Relaxed surfaces of SnIr3Te5 (P2/m)

Miller indices refer to the conventional cell with roughly a = 6.5 Å, b = 4.1 Å, c = 16.3 Å, beta = 91.0°. A slab's termination, or an adsorbate's site, needn't be the most stable one. Unless it was free, the lattice is the bulk crystal's, which may come from another functional.

A (013) slab with Sn2Te10 beyond the crystal's formula (18 Ir, 8 Sn and 40 Te atoms), relaxed in r2SCAN:
66
Lattice="6.4531 0 0 -0.2978 20.3353 0 0 0 25.9563" pbc="T T F"
Te 5.885 1.626 7.224
Te 4.143 6.184 7.16
Te 4.181 12.854 7.347
Te 4.878 8.886 7.372
Te 5.325 15.411 7.358
Sn 4.275 19.348 7.398
Te 2.328 1.514 8.776
Te 0.866 4.845 8.9
Te 0.744 11.667 8.897
Te 2.157 15.078 8.988
Te 0.61 18.352 9.013
Sn 2.273 8.222 9.161
Ir 3.187 5.818 9.68
Ir 6.309 9.225 9.69
Ir 2.927 19.448 9.734
Ir 0.023 2.415 9.773
Ir 3.071 12.648 9.783
Ir -0.226 15.918 9.84
Te 4.032 3.338 10.317
Te 5.55 6.738 10.399
Te 5.313 20.312 10.45
Te 3.913 10.201 10.464
Te 5.458 13.539 10.536
Sn 3.81 16.939 10.455
Sn 2.248 5.756 12.184
Te 0.73 9.203 12.212
Te 0.846 2.478 12.252
Te 2.262 12.646 12.32
Te 0.666 15.978 12.299
Te 2.085 19.4 12.27
Ir 3.209 3.331 12.904
Ir 6.328 6.801 12.931
Ir 0 0 12.978
Ir 3.078 10.168 12.978
Ir -0.173 13.535 13.025
Ir 2.946 17.004 13.052
Te 3.893 7.689 13.637
Te 4.07 0.935 13.686
Te 5.489 4.357 13.658
Te 5.426 11.132 13.744
Te 5.31 17.857 13.704
Sn 3.907 14.579 13.772
Te 0.697 6.797 15.42
Te 0.843 0.023 15.507
Sn 2.346 3.397 15.501
Te 2.242 10.134 15.492
Te 0.605 13.598 15.558
Te 2.123 16.997 15.639
Ir 6.381 4.417 16.117
Ir 3.228 0.887 16.222
Ir 3.085 7.687 16.173
Ir 6.132 17.92 16.184
Ir -0.153 11.11 16.266
Ir 2.968 14.518 16.277
Sn 3.882 12.113 16.795
Te 5.546 1.983 16.944
Te 3.998 5.258 16.968
Te 5.411 8.668 17.059
Te 5.29 15.491 17.056
Te 3.827 18.821 17.18
Sn 1.88 0.987 18.559
Te 0.83 4.924 18.598
Te 1.975 7.481 18.61
Te 1.277 11.449 18.584
Te 0.27 18.709 18.732
Te 2.013 14.151 18.797

A (013) slab with Sn2Te12 beyond the crystal's formula (18 Ir, 8 Sn and 42 Te atoms), relaxed in r2SCAN:
68
Lattice="6.4531 0 0 -0.2978 20.3353 0 0 0 28.7478" pbc="T T F"
Te 1.255 14.783 7.354
Te 4.143 2.653 8.598
Te 5.416 13.529 8.642
Te 5.361 0.145 8.701
Te 3.937 9.445 8.673
Sn 3.552 15.999 8.691
Te 4.832 6.788 8.813
Te 0.88 2.45 10.307
Te 0.786 9.179 10.296
Te 2.304 12.5 10.32
Te 2.029 19.399 10.329
Te 0.617 15.982 10.379
Sn 2.319 5.704 10.522
Ir 3.213 3.27 11.113
Ir -0.099 6.798 11.107
Ir -0.116 13.532 11.136
Ir 6.426 0.058 11.185
Ir 3.11 10.048 11.181
Ir 2.91 16.934 11.152
Te 5.56 4.279 11.796
Te 5.503 11.06 11.814
Sn 3.885 14.433 11.814
Te 5.307 17.877 11.814
Te 3.992 0.884 11.87
Te 3.926 7.655 11.912
Sn 2.231 3.336 13.603
Te 0.742 6.73 13.62
Te 0.7 13.497 13.622
Te 2.088 16.948 13.645
Te 0.811 0.018 13.695
Te 2.286 10.191 13.687
Ir 3.167 0.887 14.373
Ir 6.309 4.347 14.378
Ir 3.078 7.712 14.374
Ir -0.154 11.078 14.37
Ir 2.988 14.537 14.374
Ir 6.155 17.88 14.374
Te 5.455 1.928 15.126
Te 3.87 5.234 15.061
Te 5.414 8.695 15.128
Sn 3.925 12.088 15.145
Te 5.345 15.406 15.053
Te 3.77 18.812 15.102
Te 2.23 7.769 16.836
Sn 2.271 0.992 16.934
Te 0.652 4.364 16.934
Te 2.164 14.541 16.878
Te 0.551 17.883 16.934
Te 0.595 11.145 16.952
Ir 6.272 1.893 17.612
Ir 3.046 5.377 17.567
Ir 6.254 8.626 17.64
Ir 2.942 12.154 17.635
Ir 6.182 15.366 17.563
Ir 2.947 18.826 17.596
Sn 3.836 9.721 18.226
Te 3.851 2.924 18.427
Te 5.276 12.974 18.44
Te 3.829 16.361 18.419
Te 5.24 19.778 18.368
Te 5.37 6.246 18.452
Te 1.324 8.636 19.935
Te 0.795 15.279 20.046
Te 0.739 1.896 20.106
Te 2.218 5.98 20.075
Te 2.012 12.772 20.15
Sn 2.306 19.761 20.057
Te 4.901 0.641 21.393

A (013) slab with Ir2Sn2Te16 beyond the crystal's formula (20 Ir, 8 Sn and 46 Te atoms), relaxed in r2SCAN:
74
Lattice="6.4531 0 0 -0.2978 20.3353 0 0 0 29.2143" pbc="T T F"
Te 4.055 5.092 7.249
Te 3.848 11.733 7.277
Te 5.12 2.55 7.454
Te 4.771 9.093 7.463
Te 0.731 11.485 8.876
Te 0.836 4.89 8.955
Te 2.198 1.391 9.241
Sn 2.278 8.085 9.169
Te 2.046 14.776 9.198
Ir 6.312 9.154 9.732
Ir 3.169 5.682 9.776
Ir 3.065 12.362 9.776
Ir 6.367 2.575 9.85
Te 5.528 6.665 10.446
Te 5.442 13.422 10.361
Te 5.443 20.296 10.429
Te 3.937 3.291 10.561
Te 3.889 10.013 10.559
Sn 4.035 16.327 10.583
Te 0.719 15.973 12.068
Te 2.082 19.459 12.163
Te 0.801 2.454 12.348
Sn 2.221 5.729 12.253
Te 0.736 9.146 12.254
Te 2.287 12.588 12.281
Ir -0.136 13.522 12.892
Ir 2.982 17.025 12.91
Ir 0.031 0.02 13.038
Ir 6.317 6.754 13.024
Ir 3.083 10.143 13.04
Ir 3.147 3.314 13.074
Sn 3.941 14.557 13.627
Te 5.38 17.867 13.623
Te 3.881 7.668 13.657
Te 5.438 11.151 13.695
Te 4.035 0.86 13.751
Te 5.455 4.317 13.794
Te 0.7 13.563 15.42
Te 0.718 6.729 15.519
Te 2.121 17.02 15.464
Te 0.775 0.013 15.591
Sn 2.214 3.323 15.587
Te 2.274 10.212 15.557
Ir 3.009 14.566 16.14
Ir 3.072 7.737 16.174
Ir -0.162 11.126 16.19
Ir 6.125 17.86 16.177
Ir 3.174 0.855 16.305
Ir 6.291 4.358 16.322
Te 3.868 5.292 16.934
Te 5.354 15.426 16.866
Te 5.419 8.734 16.961
Sn 3.934 12.151 16.962
Te 5.436 1.907 17.147
Te 3.775 18.757 17.051
Sn 2.12 1.553 18.631
Te 2.267 7.867 18.655
Te 2.218 14.589 18.653
Te 0.628 11.215 18.769
Te 0.415 17.919 18.785
Te 0.713 4.458 18.854
Ir 3.091 5.518 19.438
Ir 2.986 12.198 19.439
Ir -0.211 15.305 19.364
Ir 6.297 8.726 19.482
Te 4.109 3.104 20.016
Sn 3.878 9.795 20.046
Te 3.957 16.489 19.974
Te 5.425 6.395 20.339
Te 5.319 12.989 20.259
Te 1.384 8.787 21.751
Te 1.035 15.33 21.76
Te 2.307 6.147 21.938
Te 2.1 12.788 21.966

A (013) slab with Te4 beyond the crystal's formula (18 Ir, 6 Sn and 34 Te atoms), relaxed in r2SCAN:
58
Lattice="6.4531 0 0 -0.2978 20.3353 0 0 0 25.9563" pbc="T T F"
Te 4.272 12.795 7.343
Te 5.302 15.374 7.324
Te 2.294 1.396 9.009
Te 0.868 4.791 9.038
Te 0.741 11.578 9.009
Te 2.185 15.049 8.956
Te 0.686 18.309 8.978
Sn 2.146 8.088 9.29
Ir 3.072 12.621 9.75
Ir -0.208 15.905 9.794
Ir 0.056 2.419 9.885
Ir 3.118 5.752 9.869
Ir -0.077 9.287 9.938
Ir 2.844 19.403 9.94
Te 4.072 3.319 10.294
Te 3.916 10.147 10.34
Te 5.47 6.759 10.387
Sn 3.821 16.913 10.426
Te 5.288 20.26 10.354
Te 5.468 13.533 10.502
Te 0.847 2.456 12.315
Sn 2.221 5.768 12.312
Te 0.753 9.172 12.311
Te 2.266 12.614 12.282
Te 0.681 15.965 12.254
Te 2.072 19.369 12.331
Ir 3.215 3.344 12.902
Ir 0 0 12.978
Ir 6.308 6.801 12.976
Ir 3.078 10.168 12.978
Ir -0.153 13.534 12.98
Ir 2.941 16.991 13.054
Te 4.083 0.966 13.625
Te 5.402 11.163 13.645
Sn 3.934 14.567 13.644
Te 5.309 17.88 13.641
Te 5.475 4.37 13.702
Te 3.89 7.721 13.674
Sn 2.334 3.422 15.53
Te 0.687 6.802 15.455
Te 0.867 0.076 15.602
Te 2.24 10.188 15.616
Te 0.686 13.576 15.57
Te 2.084 17.016 15.662
Ir 3.311 0.932 16.016
Ir 6.233 11.048 16.019
Ir 3.038 14.583 16.088
Ir 6.099 17.916 16.072
Ir 6.364 4.431 16.162
Ir 3.084 7.714 16.207
Sn 4.009 12.247 16.667
Te 5.414 8.757 16.947
Te 5.287 15.544 16.919
Te 3.861 18.94 16.947
Te 5.469 2.027 16.978
Te 3.97 5.286 17.001
Te 0.853 4.961 18.632
Te 1.884 7.54 18.613

A (013) slab with Te12 beyond the crystal's formula (18 Ir, 6 Sn and 42 Te atoms), relaxed in r2SCAN:
66
Lattice="6.4531 0 0 -0.2978 20.3353 0 0 0 28.7588" pbc="T T F"
Te 2.002 11.517 7.852
Te 4.117 7.591 8.618
Te 5.804 11.294 8.628
Te 5.343 5.092 8.705
Te 4.26 15.181 8.739
Te 5.378 17.738 8.692
Te 0.884 7.358 10.327
Te 2.202 17.492 10.319
Te 0.978 0.446 10.369
Te 2.315 3.912 10.405
Te 0.798 14.098 10.362
Sn 2.252 10.59 10.548
Ir 3.225 8.18 11.134
Ir -0.026 4.956 11.174
Ir -0.07 11.691 11.205
Ir 3.11 15.075 11.161
Ir -0.192 18.357 11.165
Ir 3.139 1.562 11.324
Te 5.589 2.408 11.765
Te 5.556 9.197 11.83
Te 3.922 12.61 11.799
Sn 3.845 19.372 11.758
Te 4.003 5.794 11.879
Te 5.499 15.975 11.899
Sn 2.232 8.234 13.622
Te 0.695 18.417 13.62
Te 2.362 1.506 13.702
Te 0.819 4.928 13.696
Te 0.727 11.66 13.676
Te 2.283 15.091 13.688
Ir 0 2.455 14.379
Ir 3.185 5.782 14.377
Ir 6.305 9.255 14.374
Ir 3.078 12.623 14.379
Ir -0.15 15.991 14.384
Ir 2.97 19.464 14.382
Te 4.091 3.405 15.056
Te 5.461 6.829 15.139
Te 3.872 10.155 15.07
Te 5.428 13.586 15.082
Sn 3.924 17.012 15.137
Te 5.337 20.318 15.063
Te 0.656 9.271 16.86
Te 0.599 16.049 16.929
Te 2.153 19.452 16.879
Te 0.864 2.503 16.994
Sn 2.311 5.873 17.001
Te 2.234 12.636 16.96
Ir 3.314 3.349 17.435
Ir 6.347 6.889 17.594
Ir 3.045 10.171 17.598
Ir 6.225 13.555 17.554
Ir 2.93 17.066 17.625
Ir -0.272 20.29 17.584
Sn 3.903 14.656 18.21
Te 4.138 0.999 18.354
Te 5.475 4.465 18.39
Te 3.953 7.754 18.44
Te 5.357 11.148 18.396
Te 5.271 17.888 18.432
Te 1.895 10.065 20.02
Te 0.777 7.508 20.066
Te 0.351 13.952 20.13
Te 2.039 17.655 20.141
Te 0.812 20.154 20.054
Te 4.153 13.729 20.907

A (013) slab with IrSnTe15 beyond the crystal's formula (16 Ir, 6 Sn and 40 Te atoms), relaxed in r2SCAN:
62
Lattice="6.4531 0 0 -0.2978 20.3353 0 0 0 25.9563" pbc="T T F"
Te 4.194 5.224 7.254
Te 4.214 12.601 7.34
Te 5.315 15.201 7.299
Te 5.263 2.662 7.353
Te 4.882 9.015 7.42
Te 0.781 11.589 8.879
Te 2.131 14.971 8.871
Te 2.289 1.571 9.03
Te 0.878 4.913 8.971
Sn 2.368 8.172 9.067
Te 0.676 18.294 9.143
Ir -0.104 9.225 9.694
Ir 6.194 15.809 9.749
Ir 6.4 2.528 9.803
Ir 3.216 5.729 9.755
Ir 3.091 12.558 9.756
Te 5.561 6.741 10.414
Te 5.363 20.24 10.396
Te 3.964 3.311 10.517
Te 3.924 10.136 10.473
Te 5.494 13.436 10.508
Sn 3.821 16.578 10.502
Sn 2.239 5.777 12.232
Te 0.744 9.203 12.208
Te 0.659 15.963 12.229
Te 2.112 19.482 12.157
Te 0.818 2.438 12.312
Te 2.272 12.627 12.29
Ir 2.969 17.022 12.92
Ir 0 0 12.978
Ir 3.187 3.313 13.036
Ir 6.313 6.827 12.954
Ir 3.078 10.168 12.978
Ir -0.158 13.509 13.002
Te 5.337 17.897 13.644
Te 5.497 4.372 13.728
Te 3.883 7.708 13.666
Te 5.412 11.132 13.748
Sn 3.916 14.558 13.724
Te 4.043 0.853 13.799
Te 0.662 6.9 15.448
Te 2.192 17.024 15.439
Sn 2.334 3.757 15.454
Te 2.232 10.199 15.483
Te 0.594 13.594 15.542
Te 0.792 0.096 15.56
Ir -0.039 4.526 16.207
Ir 3.064 7.777 16.2
Ir 2.939 14.606 16.202
Ir -0.244 17.807 16.153
Ir 6.259 11.11 16.262
Te 5.479 2.042 16.813
Sn 3.787 12.163 16.89
Te 3.867 18.765 16.926
Te 5.277 15.422 16.986
Te 4.024 5.364 17.085
Te 5.374 8.746 17.077
Te 1.273 11.321 18.536
Te 1.942 7.734 18.616
Te 0.892 17.673 18.603
Te 0.84 5.134 18.658
Te 1.961 15.111 18.702

A (013) slab (24 Ir, 8 Sn and 40 Te atoms), relaxed in r2SCAN:
72
Lattice="6.4531 0 0 -0.2978 20.3353 0 0 0 25.5972" pbc="T T F"
Te 2.315 1.397 7.168
Te 0.879 4.789 7.23
Te 2.244 14.958 7.209
Te 0.732 18.279 7.204
Te 0.755 11.561 7.291
Sn 2.135 8.066 7.457
Ir 0.074 2.409 8.065
Ir 3.128 5.742 8.069
Ir 3.005 12.584 8.116
Ir -0.082 15.962 8.075
Ir 2.884 19.403 8.109
Ir -0.09 9.26 8.151
Te 4.085 3.306 8.495
Te 3.907 10.127 8.547
Te 5.314 20.261 8.522
Te 5.475 6.743 8.611
Te 5.409 13.551 8.591
Sn 3.91 16.917 8.582
Te 0.851 2.431 10.49
Sn 2.219 5.738 10.495
Te 0.769 9.136 10.512
Te 0.692 15.949 10.468
Te 2.083 19.371 10.488
Te 2.263 12.609 10.558
Ir 3.194 3.331 11.139
Ir 6.329 6.765 11.221
Ir 3.092 10.164 11.19
Ir -0.168 13.534 11.159
Ir 2.958 16.979 11.222
Ir -0.278 20.321 11.168
Te 4.08 0.941 11.866
Te 5.486 4.343 11.905
Te 3.889 7.702 11.861
Te 5.445 11.137 11.877
Sn 3.918 14.559 11.927
Te 5.325 17.875 11.878
Te 0.83 0.005 13.719
Sn 2.238 3.32 13.671
Te 0.71 6.742 13.72
Te 2.267 10.178 13.737
Te 0.67 13.537 13.692
Te 2.076 16.939 13.731
Ir 3.197 0.901 14.375
Ir 6.323 4.346 14.438
Ir 3.063 7.716 14.408
Ir 6.279 11.115 14.377
Ir 6.136 17.894 14.429
Ir 2.961 14.549 14.458
Te 3.892 5.271 15.039
Te 5.463 1.931 15.13
Te 5.386 8.744 15.085
Sn 3.936 12.142 15.102
Te 5.304 15.449 15.108
Te 3.774 18.844 15.11
Sn 2.245 0.963 17.015
Te 0.747 4.329 17.007
Te 0.68 11.137 16.986
Te 2.249 7.753 17.05
Te 2.07 14.574 17.102
Te 0.544 17.954 17.075
Ir 6.246 8.62 17.446
Ir 6.237 1.918 17.522
Ir 3.15 5.296 17.481
Ir 3.028 12.138 17.529
Ir 6.081 15.471 17.532
Ir 2.974 18.812 17.488
Sn 4.021 9.814 18.141
Te 5.401 6.319 18.306
Te 3.912 2.922 18.388
Te 5.277 13.091 18.367
Te 3.84 16.483 18.429
Te 5.125 19.936 18.393
